Relaxed structures: I4/mmm In(001) on Fm-3m TaC(100)

8 cells of In(001) on 9 of TaC(100), with [1-10] along [011]; the film is strained by +1.0% and +1.0% in the plane and −2.0% along its normal. The learned potential PET-MAD placed the film on the substrate, for up to three pairs of terminations. DFT then relaxed up to 6 Å on each side of the interface, with the rest of the substrate held and the rest of the film rigid, and the same atoms of each slab alone.

The interface (C54In40Ta54), relaxed in r2SCAN+rVV10:
148
Lattice="9.4512 0 0 0 9.4512 0 0 0 38.4" pbc="T T F"
C 0.004 0.003 7.672
C 3.154 0.003 7.672
C 6.304 0.003 7.672
C 0.004 3.153 7.672
C 3.154 3.153 7.672
C 6.304 3.153 7.672
C 0.004 6.303 7.672
C 3.154 6.303 7.672
C 6.304 6.303 7.672
Ta 1.579 1.579 7.894
Ta 4.73 1.579 7.894
Ta 7.88 1.579 7.894
Ta 1.579 4.73 7.894
Ta 4.73 4.73 7.894
Ta 7.88 4.73 7.894
Ta 1.579 7.88 7.894
Ta 4.73 7.88 7.894
Ta 7.88 7.88 7.894
Ta 0 0 10.031
Ta 3.151 0 10.031
Ta 6.301 0 10.031
C 1.576 1.576 9.952
C 4.726 1.576 9.952
C 7.877 1.576 9.952
Ta 0 3.15 10.031
Ta 3.151 3.15 10.031
Ta 6.301 3.15 10.031
C 1.576 4.726 9.952
C 4.726 4.726 9.952
C 7.877 4.726 9.952
Ta 0 6.301 10.031
Ta 3.151 6.301 10.031
Ta 6.301 6.301 10.031
C 1.576 7.876 9.952
C 4.726 7.876 9.952
C 7.877 7.876 9.952
C 0 0 12.203
C 3.15 0 12.203
C 6.301 0 12.203
Ta 1.575 1.575 12.203
Ta 4.726 1.575 12.203
Ta 7.876 1.575 12.203
C 0 3.15 12.203
C 3.15 3.15 12.203
C 6.301 3.15 12.203
Ta 1.575 4.726 12.203
Ta 4.726 4.726 12.203
Ta 7.876 4.726 12.203
C 0 6.301 12.203
C 3.15 6.301 12.203
C 6.301 6.301 12.203
Ta 1.575 7.876 12.203
Ta 4.726 7.876 12.203
Ta 7.876 7.876 12.203
Ta 0.009 0.016 14.449
C 1.583 1.579 14.403
C 4.716 1.582 14.402
C 7.877 1.559 14.401
C 1.58 4.716 14.401
C 4.723 4.718 14.402
C 7.873 4.745 14.404
Ta 6.281 6.289 14.45
C 1.558 7.88 14.402
C 4.741 7.876 14.402
C 7.877 7.872 14.409
Ta 6.288 0.017 14.45
Ta 6.327 3.144 14.454
Ta 9.425 3.15 14.454
Ta 3.149 3.155 14.454
Ta 0.021 6.285 14.451
Ta 3.148 6.323 14.454
Ta 3.153 9.423 14.454
Ta 1.542 1.557 16.616
Ta 4.761 1.551 16.615
Ta 7.873 1.61 16.611
Ta 7.88 4.679 16.614
Ta 1.557 4.755 16.614
Ta 4.739 4.754 16.615
Ta 1.617 7.865 16.613
Ta 4.685 7.872 16.612
Ta 7.874 7.886 16.621
C 3.147 0.031 16.667
C 3.151 3.145 16.667
C 0.028 3.152 16.668
C 6.272 3.156 16.668
C 3.152 6.275 16.669
C 6.314 6.306 16.665
C 9.436 6.31 16.666
C 6.307 9.438 16.665
C 9.448 9.439 16.665
Ta 3.15 3.15 18.739
Ta 0.002 -0.001 18.77
Ta 3.15 0.014 18.791
Ta 6.299 -0.001 18.77
Ta 0.014 3.15 18.794
Ta 6.287 3.151 18.793
Ta 0 6.3 18.768
Ta 3.15 6.288 18.796
Ta 6.3 6.3 18.768
C 1.574 1.573 18.897
C 4.726 1.573 18.895
C 7.876 1.576 18.942
C 1.573 4.727 18.897
C 4.728 4.727 18.898
C 7.875 4.726 18.941
C 1.575 7.877 18.94
C 4.725 7.876 18.941
C 7.876 7.875 18.874
In 7.872 0.816 21.494
In 7.873 5.527 21.501
In 0.773 7.899 21.503
In 5.518 7.899 21.501
In 3.145 0.841 21.712
In 0.821 3.172 21.714
In 5.472 3.174 21.712
In 3.146 5.521 21.72
In 0.781 0.81 23.922
In 5.521 0.809 23.921
In 3.155 3.184 23.943
In 7.876 3.176 23.878
In 0.78 5.547 23.92
In 5.522 5.549 23.919
In 3.149 7.907 23.882
In 7.873 7.902 23.928
In 3.168 0.828 26.153
In 7.894 0.828 26.153
In 0.806 3.191 26.153
In 5.531 3.191 26.153
In 3.168 5.553 26.153
In 7.894 5.553 26.153
In 0.806 7.916 26.153
In 5.531 7.916 26.153
In 0.807 0.822 28.462
In 5.532 0.822 28.462
In 3.17 3.185 28.462
In 7.895 3.185 28.462
In 0.807 5.548 28.462
In 5.532 5.548 28.462
In 3.17 7.911 28.462
In 7.895 7.911 28.462
In 3.17 0.827 30.772
In 7.895 0.827 30.772
In 0.807 3.189 30.772
In 5.533 3.189 30.772
In 3.17 5.552 30.772
In 7.895 5.552 30.772
In 0.807 7.915 30.772
In 5.533 7.915 30.772

The strained slab of I4/mmm In(001) alone (In40), relaxed in r2SCAN+rVV10:
40
Lattice="9.4512 0 0 0 9.4512 0 0 0 22.4" pbc="T T F"
In 3.134 0.826 6.568
In 7.86 0.83 6.576
In 0.768 3.193 6.569
In 5.498 3.193 6.568
In 3.13 5.561 6.567
In 7.859 5.557 6.575
In 0.769 7.92 6.575
In 5.498 7.919 6.574
In 0.777 0.827 8.937
In 5.5 0.829 8.937
In 3.138 3.188 8.93
In 7.864 3.19 8.937
In 0.778 5.55 8.937
In 5.497 5.549 8.935
In 3.139 7.915 8.936
In 7.863 7.913 8.938
In 3.158 0.832 11.211
In 7.884 0.832 11.211
In 0.796 3.195 11.211
In 5.521 3.195 11.211
In 3.158 5.558 11.211
In 7.884 5.558 11.211
In 0.796 7.921 11.211
In 5.521 7.921 11.211
In 0.797 0.827 13.521
In 5.522 0.827 13.521
In 3.159 3.19 13.521
In 7.885 3.19 13.521
In 0.797 5.552 13.521
In 5.522 5.552 13.521
In 3.159 7.915 13.521
In 7.885 7.915 13.521
In 3.16 0.831 15.831
In 7.885 0.831 15.831
In 0.797 3.194 15.831
In 5.522 3.194 15.831
In 3.16 5.556 15.831
In 7.885 5.556 15.831
In 0.797 7.919 15.831
In 5.522 7.919 15.831
